Relaxed structures: Fm-3m K2O(111) on R-3m CdCl2(0001)

3 cells of K2O(111) on 4 of CdCl2(0001), with [11-2] along [1-210]; the film is strained by −1.0% and −1.0% in the plane and +1.2% along its normal. The learned potential PET-MAD placed the film on the substrate, for up to three pairs of terminations. DFT then relaxed up to 6 Å on each side of the interface, with the rest of the substrate held and the rest of the film rigid, and the same atoms of each slab alone.

The interface (16 Cd, 32 Cl, 30 K and 15 O atoms), relaxed in r2SCAN+rVV10:
93
Lattice="7.6803 0 0 -3.8401 6.6513 0 0 0 53.76" pbc="T T F"
Cl 1.917 1.107 6.849
Cl 5.757 1.107 6.849
Cl -0.003 4.432 6.849
Cl 3.837 4.432 6.849
Cd 1.918 3.325 8.292
Cd 5.758 3.325 8.292
Cd -0.002 6.651 8.292
Cd 3.838 6.651 8.292
Cl -0.003 2.217 9.728
Cl 3.838 2.217 9.728
Cl -1.923 5.542 9.728
Cl 1.918 5.542 9.728
Cl 0 0 12.69
Cl 3.84 0 12.69
Cl -1.92 3.326 12.69
Cl 1.92 3.326 12.69
Cd 0 2.217 14.129
Cd 3.84 2.217 14.129
Cd -1.92 5.543 14.129
Cd 1.92 5.543 14.129
Cl 1.92 1.109 15.569
Cl 5.76 1.109 15.569
Cl 0 4.434 15.569
Cl 3.84 4.434 15.569
Cl 0 2.217 18.482
Cl 3.84 2.217 18.482
Cl -1.92 5.543 18.482
Cl 1.92 5.543 18.482
Cd 1.92 1.109 19.921
Cd 5.76 1.109 19.921
Cd 0 4.434 19.921
Cd 3.84 4.434 19.921
Cl 0 0 21.36
Cl 3.84 0 21.36
Cl -1.92 3.326 21.36
Cl 1.92 3.326 21.36
Cl 1.917 1.093 24.269
Cl 5.747 1.089 24.265
Cl -0.017 4.421 24.265
Cl 3.835 4.422 24.254
Cd 1.925 3.318 25.664
Cd 5.74 3.313 25.674
Cd -0.011 6.628 25.674
Cd 3.825 6.63 25.669
Cl -0.002 2.212 27.114
Cl 3.84 2.191 27.186
Cl -1.949 5.53 27.187
Cl 1.908 5.515 27.19
K 3.635 4.043 30.007
K -0.222 6.258 30.015
K -0.237 1.781 30.175
O 2.337 1.797 31.189
O -1.51 4.02 31.187
O 2.336 6.237 31.198
K 4.867 1.805 32.036
K 1.067 4.033 32.004
K -2.771 6.215 32.04
K 2.324 1.806 33.883
K -1.497 4.013 33.882
K 2.333 6.235 33.884
O 4.892 1.801 34.838
O 1.054 4.017 34.837
O -2.785 6.234 34.839
K -0.226 1.8 35.739
K 3.614 4.017 35.739
K -0.226 6.234 35.739
K 4.894 1.8 37.582
K 1.054 4.018 37.582
K -2.786 6.235 37.582
O -0.224 1.8 38.512
O 3.616 4.017 38.512
O -0.224 6.234 38.512
K 2.334 1.8 39.438
K -1.506 4.017 39.438
K 2.334 6.234 39.438
K -0.226 1.8 41.281
K 3.614 4.018 41.281
K -0.226 6.235 41.281
O 2.339 1.798 42.189
O -1.501 4.015 42.189
O 2.339 6.232 42.189
K 4.893 1.796 43.121
K 1.053 4.013 43.121
K -2.787 6.231 43.121
K 2.339 1.797 44.955
K -1.502 4.014 44.955
K 2.339 6.231 44.955
O 4.898 1.794 45.877
O 1.058 4.011 45.877
O -2.783 6.228 45.877
K -0.222 1.793 46.939
K 3.619 4.01 46.939
K -0.222 6.227 46.939

The strained slab of Fm-3m K2O(111) alone (30 K and 15 O atoms), relaxed in r2SCAN+rVV10:
45
Lattice="7.6803 0 0 -3.8401 6.6513 0 0 0 30.24" pbc="T T F"
K -0.231 1.794 6.738
K 3.609 4.011 6.738
K -0.231 6.229 6.738
O 2.331 1.795 7.743
O -1.51 4.012 7.743
O 2.331 6.229 7.743
K 4.891 1.794 8.664
K 1.05 4.012 8.664
K -2.79 6.229 8.664
K 2.332 1.796 10.498
K -1.508 4.013 10.498
K 2.332 6.23 10.498
O 4.894 1.796 11.421
O 1.054 4.013 11.421
O -2.786 6.23 11.421
K -0.226 1.796 12.35
K 3.614 4.013 12.35
K -0.226 6.23 12.35
K 4.894 1.796 14.193
K 1.054 4.014 14.193
K -2.786 6.231 14.193
O -0.224 1.796 15.123
O 3.616 4.013 15.123
O -0.224 6.231 15.123
K 2.334 1.796 16.049
K -1.506 4.013 16.049
K 2.334 6.23 16.049
K -0.226 1.796 17.892
K 3.614 4.014 17.892
K -0.226 6.231 17.892
O 2.339 1.794 18.8
O -1.501 4.011 18.8
O 2.339 6.228 18.8
K 4.894 1.792 19.732
K 1.054 4.01 19.732
K -2.787 6.227 19.732
K 2.339 1.793 21.566
K -1.501 4.01 21.566
K 2.339 6.227 21.566
O 4.898 1.79 22.488
O 1.058 4.007 22.488
O -2.782 6.224 22.488
K -0.221 1.789 23.549
K 3.619 4.006 23.549
K -0.221 6.223 23.549
